Relaxed surfaces of HfSiO4 (I41/a)

Miller indices refer to the conventional cell with roughly a = 4.7 Å, c = 10.4 Å. A slab's termination, or an adsorbate's site, needn't be the most stable one. Unless it was free, the lattice is the bulk crystal's, which may come from another functional.

A (001) slab (4 Hf, 16 O and 4 Si atoms), relaxed in r2SCAN+rVV10:
24
Lattice="4.7127 0 0 0 4.7127 0 0 0 24.4423" pbc="T T F"
O 1.156 2.594 7.464
O 3.557 4.475 7.464
Si 0 3.535 8.169
Hf 2.356 1.178 8.372
O 3.908 2.36 9.05
O 0.805 4.709 9.05
O 3.115 0.066 10.138
O 1.598 2.29 10.138
Hf 0 1.178 10.913
Si 2.356 3.535 10.91
O 3.589 2.784 11.712
O 1.123 4.285 11.712
O 3.589 0.428 12.731
O 1.123 1.928 12.731
Si 2.356 1.178 13.532
Hf 0 3.535 13.53
O 3.115 2.422 14.305
O 1.598 4.647 14.305
O 3.908 0.003 15.393
O 0.805 2.353 15.393
Hf 2.356 3.535 16.07
Si 0 1.178 16.273
O 1.156 0.238 16.979
O 3.557 2.118 16.979

A (103) slab (8 Hf, 32 O and 8 Si atoms), relaxed in r2SCAN+rVV10:
48
Lattice="4.7127 0 0 -2.3563 8.7833 0 0 0 25.9127" pbc="T T F"
O 0.243 6.28 7.507
O 1.638 0.096 7.613
O 0.593 3.639 7.821
Si -0.661 7.402 8.183
O 4.086 0.893 8.479
Hf 1.123 1.902 8.517
Hf 1.187 5.193 8.914
O 2.759 6.718 8.948
O 2.537 3.585 9.272
O 0.268 7.558 9.688
Si 3.513 0.21 9.797
O 2.279 1.213 10.182
O 0.137 2.512 10.367
O -0.374 5.022 10.371
Si 3.584 3.552 10.497
O 2.371 8.69 10.855
O 1.922 5.576 11.203
Hf -1.228 6.928 11.201
O 2.802 3.087 11.883
Hf 1.205 1.616 11.953
O -0.06 8.564 12.208
Si 1.197 5.078 12.601
O 0.47 3.605 12.732
O -0.054 6.134 12.81
O 2.41 7.439 13.103
O 4.243 1.184 13.181
Si 1.159 8.495 13.312
O 2.416 5.008 13.705
O 1.91 1.703 14.029
Hf 3.508 3.174 13.96
Hf -1.129 6.645 14.711
O 0.434 7.997 14.71
O -0.015 4.882 15.058
Si 1.128 1.238 15.416
O -0.137 2.278 15.546
O -1.982 8.551 15.542
O 2.434 3.577 15.73
Si 1.2 4.58 16.116
O 2.088 6.015 16.224
O 2.176 1.205 16.641
O -0.403 6.855 16.964
Hf 1.169 8.38 16.998
Hf 3.59 2.888 17.395
O 0.627 3.896 17.433
Si 3.018 6.171 17.73
O 4.12 1.15 18.092
O 3.074 4.693 18.3
O 2.113 7.293 18.405

A (233) slab (18 Hf, 72 O and 18 Si atoms), relaxed in r2SCAN+rVV10 with the first 40 atoms held:
108
Lattice="9.0938 0 0 -4.3385 10.4064 0 0 0 26.1209" pbc="T T F"
Hf -3.286 9.097 11.072
O -0.301 4.312 11.17
O 3.835 2.384 11.281
Hf 2.482 8.005 11.378
O 2.64 10.243 11.516
O 5.605 4.362 11.646
Si -0.844 6.914 11.684
O 3.313 6.082 11.762
O 0.767 6.654 11.912
Si 4.924 5.822 11.99
O -1.525 8.375 12.028
O 1.44 2.493 12.158
Hf 1.598 4.731 12.296
O 0.245 10.352 12.394
O 4.381 8.424 12.504
Hf 7.366 3.639 12.602
O -1.569 5.877 12.74
Si 4.041 2.548 12.908
O -2.943 10.402 12.87
O 8.197 1.716 12.986
O 5.652 2.288 13.135
Si 0.715 1.456 13.213
O 3.359 4.009 13.251
O 1.986 8.534 13.381
Hf 6.483 0.365 13.519
O 5.129 5.986 13.617
O 0.172 4.058 13.727
Hf -1.182 9.679 13.825
O 3.316 1.51 13.963
O 1.942 6.036 14.093
Si 4.587 8.588 14.131
O -0.351 7.756 14.209
Si 1.261 7.496 14.437
O -2.896 8.328 14.358
O 3.905 10.049 14.475
O 6.87 4.167 14.604
Hf -2.065 6.405 14.743
O 0.92 1.62 14.84
Hf 3.703 5.313 15.048
O 0.718 10.098 14.951
O -1.413 6.878 7.543
O 4.7 7.203 7.654
O 2.076 8.465 7.678
O 5.697 2.148 7.829
Hf 5.78 0.233 8.022
O -0.383 9.439 8
O 1.965 0.892 8.295
Si 3.359 7.684 8.348
Hf 0.233 7.166 8.476
O 3.185 3.211 8.639
O 0.346 5.196 8.614
O 2.483 6.286 8.734
Si -1.779 9.902 8.67
O 7.481 0.322 8.918
Hf 6.224 6.47 8.851
O 7.003 4.423 9.144
O -2.769 8.682 9.093
O 0.177 2.72 9.219
Si 3.03 4.762 9.153
O 4.63 5.03 9.281
Si -0.497 4.151 9.509
Hf 5.368 3.033 9.63
O 5.061 0.818 9.793
O 3.717 8.307 9.838
Hf 1.895 2.126 9.986
O -1.043 6.821 10.067
O 0.817 8.7 10.286
Si 7.762 0.84 10.42
O 2.122 4.311 10.417
O -1.465 10.277 10.363
O 0.268 0.54 10.634
O 7.055 2.303 10.707
Si 0.14 10.114 10.815
O 5.669 6.878 10.941
O 3.841 7.532 15.179
Si 0.277 4.296 15.306
O 6.794 1.701 15.414
O 4.487 3.464 15.487
Si 6.087 3.164 15.7
O -1.705 10.1 15.704
O 1.882 4.133 15.758
O -0.4 5.711 15.835
Hf 2.861 1.878 16.135
O 1.46 7.589 16.054
O -0.306 3.185 16.328
O 5.793 6.103 16.283
Hf 8.481 0.971 16.491
Si 0.914 10.26 16.612
O 4.88 9.38 16.84
O 4.579 1.284 16.902
O 3.186 5.728 17.028
Si -2.613 9.648 16.968
O 2.507 9.987 16.977
O 6.368 3.682 17.203
Hf 3.287 7.94 17.27
O -2.066 8.124 17.387
O 1.571 0.793 17.482
Si 2.196 4.508 17.45
O 0.071 9.214 17.507
Hf 0.184 7.244 17.645
O 2.791 3.112 17.826
Si 6.152 6.726 17.773
Hf -1.025 3.771 18.099
O 0.799 4.971 18.121
O 8.152 1.855 18.292
O -1.66 5.945 18.443
O 4.811 7.207 18.467
O 1.83 7.532 18.578

A (312) slab (16 Hf, 64 O and 16 Si atoms), relaxed in r2SCAN+rVV10:
96
Lattice="6.187 0 0 -0.9924 13.0595 0 0 0 26.463" pbc="T T F"
O 3.592 5.11 7.595
O 3.307 9.715 7.561
O -0.15 12.016 7.629
Hf 1.438 10.646 7.768
O 0.279 3.784 7.868
Si 4.965 4.32 8.125
O -0.21 9.463 8.081
O 1.598 1.378 8.285
O 2.414 12.248 8.323
O 4.185 2.955 8.644
Si 4.493 9.664 8.676
Si 0.782 0.045 8.791
Hf 2.02 3.137 8.934
Hf 3.152 6.5 9.115
O 5.289 5.628 9.152
O 1.53 7.667 9.194
O 5.485 0.535 9.441
O 4.194 8.235 9.6
O 1.602 5.169 9.702
O 1.877 10.19 9.677
O 4.43 10.855 9.872
Hf 2.783 12.115 10.206
O 0.497 12.443 10.168
Si 1.359 8.803 10.338
Si 0.171 5.529 10.405
Hf 5.04 2.22 10.496
O 1.047 2.169 10.579
O 3.254 3.561 10.76
O 3.371 1.08 11.028
O 3.705 6.095 11.036
O -0.031 9.301 11.057
O 5.866 4.181 11.192
O 0.052 6.808 11.4
O 2.313 8.266 11.581
Hf 4.517 8.085 11.748
Hf -0.324 11.318 11.722
Si 1.952 1.505 11.804
Si 3.222 4.745 11.869
O 1.846 11.092 11.948
O 4.148 12.532 12.065
O 5.547 1.962 12.502
O 1.781 5.222 12.504
O 4.154 10.017 12.524
O 1.478 0.18 12.637
O 1.909 2.709 12.947
O 4.129 4.172 13.104
Hf 1.439 7.21 13.199
Si 2.718 10.507 13.179
Si 5.074 0.58 13.284
Hf 0.166 3.877 13.264
O 3.663 6.914 13.359
O -0.304 8.377 13.516
O 0.127 10.906 13.826
O 3.638 1.069 13.939
O -0.176 5.864 13.959
O 2.245 9.124 13.961
O 2.651 11.614 14.398
O 4.953 13.054 14.515
Si 4.57 6.341 14.594
Hf 3.275 3.002 14.715
Si -0.347 9.581 14.659
Hf 0.937 12.827 14.741
O 5.479 2.82 14.882
O 1.552 4.278 15.063
O 1.926 6.905 15.271
O 1.636 1.785 15.406
O 4.087 4.991 15.428
O 4.421 10.006 15.435
O 4.538 7.525 15.703
O 0.558 8.917 15.884
Hf 2.751 8.866 15.967
Si 0.246 2.284 16.125
Si 1.434 5.557 16.058
O 0.116 11.703 16.295
Hf 4.016 12.03 16.257
O 3.362 0.232 16.591
O 5.915 0.896 16.786
O 0.003 5.917 16.761
O 3.598 2.851 16.863
O 2.307 10.551 17.022
O 0.075 3.419 17.269
Hf 4.64 4.586 17.348
O 2.503 5.458 17.311
Hf -0.415 7.949 17.529
Si 0.823 11.041 17.672
Si 3.299 1.422 17.787
O 3.607 8.131 17.82
O 4.386 11.898 18.14
O 0.007 9.708 18.178
Si 2.827 6.766 18.338
O 1.815 1.623 18.382
O 1.326 7.302 18.595
Hf 0.167 0.44 18.695
O 0.762 12.129 18.834
O 4.485 1.371 18.902
O 4.2 5.976 18.868

A (114) slab (10 Hf, 40 O and 10 Si atoms), relaxed in r2SCAN+rVV10 with the first 24 atoms held:
60
Lattice="6.6647 0 0 3.3324 8.4613 0 0 0 25.4347" pbc="T T F"
Hf 4.165 2.339 11.178
Si 7.498 2.339 11.178
O 1.175 0.742 11.397
O 7.225 5.027 11.354
O 2.226 3.109 11.606
O 9.506 7.285 11.648
O 3.824 0.312 11.733
O 4.439 4.488 11.776
O 6.105 2.57 12.027
O 5.49 6.855 11.985
Hf 2.499 5.258 12.204
Si 5.832 5.258 12.204
Hf 4.165 8.176 13.231
Si 7.498 8.176 13.231
O 3.892 2.402 13.407
O 7.84 6.578 13.45
O 5.559 0.484 13.659
O 6.174 4.66 13.702
O 1.106 1.863 13.829
O 3.824 6.148 13.786
O 2.157 4.23 14.038
O 6.105 8.406 14.08
Si 2.499 2.633 14.257
Hf 5.832 2.633 14.257
O 4.372 1.855 7.304
O 1.465 1.806 7.387
O 6.595 4.13 7.622
Si 2.927 2.227 7.965
O 2.967 3.973 8.04
Hf 6.225 2.258 8.09
Si 4.045 4.737 9.149
Hf 7.42 5.004 9.166
O 5.375 5.781 9.281
O 3.858 7.786 9.253
O 2.925 1.417 9.474
O 4.802 3.358 9.536
O 7.702 7.178 9.529
O 7.347 2.986 9.701
O 5.549 1.063 9.932
O 2.761 5.288 10.011
Hf 5.692 7.93 10.129
Si 9.137 7.915 10.11
Si 4.193 5.518 15.325
Hf 7.637 5.503 15.306
O 3.904 8.145 15.424
O 4.448 3.909 15.503
O 2.65 1.986 15.733
O 5.196 1.614 15.898
O 5.628 6.255 15.905
O 7.072 3.555 15.961
O 2.807 5.647 16.182
O 7.954 7.652 16.154
Si 5.952 0.235 16.285
Hf 5.909 8.429 16.269
Hf 3.772 2.714 17.345
O 7.03 0.999 17.394
Si 7.07 2.745 17.469
O 3.402 0.841 17.813
O 1.867 3.166 18.047
O 5.625 3.117 18.13

A (111) slab (14 Hf, 56 O and 14 Si atoms), relaxed in r2SCAN+rVV10:
84
Lattice="6.6647 0 0 -3.3324 10.9454 0 0 0 26.9294" pbc="T T F"
O -0.303 8.696 7.589
O 2.266 0.261 7.94
O 2.231 8.817 8.117
Hf 0.797 10.188 8.35
O 3.93 6.906 8.474
O 6.111 0.356 8.665
Si -2.326 10.868 8.825
O 1.131 6.506 8.957
Si 2.509 7.487 8.966
Hf -0.904 7.569 9.008
O -0.269 3.018 9.135
O -2.147 9.387 9.513
O 2.34 3.033 9.596
O -1.102 5.393 9.704
O 3.938 0.952 9.935
Hf 0.891 4.461 9.871
O 0.444 9.111 10.006
O 1.224 0.773 10.367
Hf 5.852 1.725 10.44
Si 2.629 1.754 10.491
O 2.815 5.286 10.508
Si 4.351 4.843 10.569
O 2.782 7.821 10.648
O 4.559 3.341 11.102
O -1.206 7.715 11.202
O 2.224 10.361 11.363
O 0.526 3.17 11.543
Hf -2.568 9.407 11.504
Si 0.829 9.518 11.533
O 0.571 5.838 11.668
O -0.615 10.14 12.076
O 2.827 1.865 12.154
O 4.552 5.573 12.159
Hf 2.445 6.518 12.224
Si -0.755 6.58 12.244
O 1.159 8.27 12.576
O 5.461 1.697 12.784
O 2.26 4.371 13.025
Si 0.867 3.469 13.115
O 3.838 8.038 13.1
Hf 4.202 3.377 13.219
O -2.788 10.763 13.221
Hf 2.463 0.574 13.71
O -0.544 4.133 13.708
Si 5.798 0.482 13.814
O -0.505 6.858 13.829
O 1.072 10.525 13.905
O 1.204 2.253 14.145
O 2.174 6.627 14.353
Si 4.087 8.316 14.685
Hf 0.887 8.378 14.706
O 3.838 2.085 14.775
O -1.219 9.323 14.77
O 3.947 4.757 14.854
O 2.761 9.058 15.261
O 6.139 0.78 15.386
Si 2.503 5.378 15.396
Hf -0.765 5.489 15.426
O 1.109 4.535 15.567
O -2.126 7.182 15.727
O 2.106 0.61 15.828
O 0.551 7.075 16.281
Si 4.036 2.197 16.439
O 0.518 9.61 16.421
Si -1.018 10.053 16.36
Hf 0.813 2.226 16.49
O 5.441 3.177 16.562
O 2.888 5.785 16.924
O 2.727 2.999 16.994
Hf 2.442 10.436 17.058
O -2.23 9.504 17.226
O 4.324 0.917 17.334
O -1.186 5.509 17.417
O 0.269 0.932 17.794
Hf 4.236 7.327 17.921
Si 0.823 7.41 17.963
O 2.202 8.39 17.972
Si -1.007 4.028 18.104
O 0.554 3.595 18.265
O -0.597 7.991 18.455
Hf 2.536 4.709 18.58
O 1.101 6.08 18.813
O 4.399 3.69 18.989
O 3.635 6.2 19.34

A (112) slab (8 Hf, 32 O and 8 Si atoms), relaxed in r2SCAN+rVV10:
48
Lattice="6.187 0 0 0 6.6647 0 0 0 25.8169" pbc="T T F"
O 3.239 0.278 7.549
O 1.202 2.669 7.951
O 3.147 4.374 8.069
O 0.711 5.501 8.275
Si 1.626 4.11 8.547
Hf 1.695 0.803 8.596
Hf 4.476 5.774 8.595
O 5.541 1.069 8.685
Si 4.819 2.301 9.382
O 5.24 3.851 9.425
O 3.243 2.07 9.585
O 2.945 6.159 9.955
O 1.496 3.854 10.271
O 5.486 6.09 10.74
O 1.253 1.153 10.776
O 5.148 2.129 11.129
Hf 6.008 4.227 11.434
Si 6.056 0.747 11.485
Hf 2.761 2.517 11.542
Si 2.87 5.821 11.539
O 3.744 4.424 11.667
O 3.345 0.572 12.278
O 1.416 5.482 12.259
O 1.056 2.813 12.718
O 5.934 0.52 13.099
O 3.645 2.761 13.539
O 5.573 4.516 13.558
O 3.246 5.573 14.15
Hf 4.229 0.815 14.275
Si 0.934 2.586 14.332
Si 4.12 4.176 14.278
Hf 0.982 5.77 14.383
O 1.841 1.203 14.688
O 5.736 2.179 15.041
O 1.504 3.907 15.077
O 5.494 6.143 15.546
O 4.045 3.838 15.862
O 3.746 1.262 16.232
Si 2.171 1.031 16.435
O 1.75 6.147 16.392
O 1.448 2.263 17.132
Hf 5.294 2.53 17.221
Hf 2.513 4.223 17.222
Si 5.364 5.887 17.27
O 0.092 4.496 17.542
O 3.842 5.624 17.748
O 5.788 0.663 17.866
O 3.75 3.054 18.268

A (123) slab (12 Hf, 48 O and 12 Si atoms), relaxed in r2SCAN+rVV10:
72
Lattice="6.187 0 0 -1.7948 10.3839 0 0 0 25.5607" pbc="T T F"
O 1.763 0.652 6.852
O -1.164 8.848 7.306
O -0.32 3.749 7.541
O 1.41 8.424 7.477
Si 0.293 9.607 7.589
Hf 0.384 1.949 7.692
O 3.559 6.424 7.81
Si 4.506 7.676 8.255
O 5.002 1.37 8.683
O -0.374 6.867 8.82
Hf 1.825 6.954 8.886
O 3.483 3.643 9.031
Hf 5.111 4.85 9.09
O 1.173 4.957 9.232
O 0.469 10.039 9.162
O 1.408 2.221 9.362
O 3.489 8.362 9.368
Si 2.078 3.704 9.794
Si 4.946 1.852 10.243
O 3.338 5.807 10.368
O 5.539 3.37 10.551
O 5.898 0.604 10.832
O 1.529 7.736 10.809
Hf 1.824 0.409 10.874
O 3.547 1.684 11.076
O -0.764 8.808 11.189
O -0.326 5.965 11.314
Hf 3.278 9.032 11.273
O 1.887 3.609 11.445
Si 0.126 7.497 11.66
Si 3.298 5.846 11.976
O 1.504 9.782 12.243
O 3.748 7.401 12.405
Hf 0.163 4.303 12.483
O 4.151 4.579 12.595
O 1.548 1.27 12.795
O 1.852 5.734 12.766
O 5.436 2.425 12.965
Hf 3.237 2.701 13.078
O 4.044 9.987 13.156
O 0.101 7.606 13.318
Si 0.102 1.158 13.584
Si 1.479 9.891 13.901
O 1.513 3.395 14.115
O 3.726 1.039 14.246
Hf 4.514 8.356 14.288
O 2.369 8.58 14.372
O -0.147 5.32 14.485
O 3.689 6.401 14.729
Hf 1.576 6.595 14.686
O 0.076 9.652 14.752
O 4.047 3.634 15.01
O 0.062 1.197 15.192
Si 4.641 5.152 15.318
Si 1.322 3.3 15.767
O 1.992 4.784 16.198
O 4.303 9.026 16.193
O 2.227 2.047 16.328
O 1.136 7.349 16.399
Hf 4.476 2.154 16.471
O -0.083 3.361 16.53
Hf 1.575 0.05 16.674
O 3.774 0.137 16.741
O 4.585 5.634 16.877
Si 3.286 9.712 17.306
O 6.028 0.58 17.751
Hf 3.016 5.055 17.869
O 3.72 3.255 18.02
Si 1.312 7.781 17.971
O 0.195 8.964 18.084
O 2.769 8.54 18.255
O 1.637 6.352 18.708
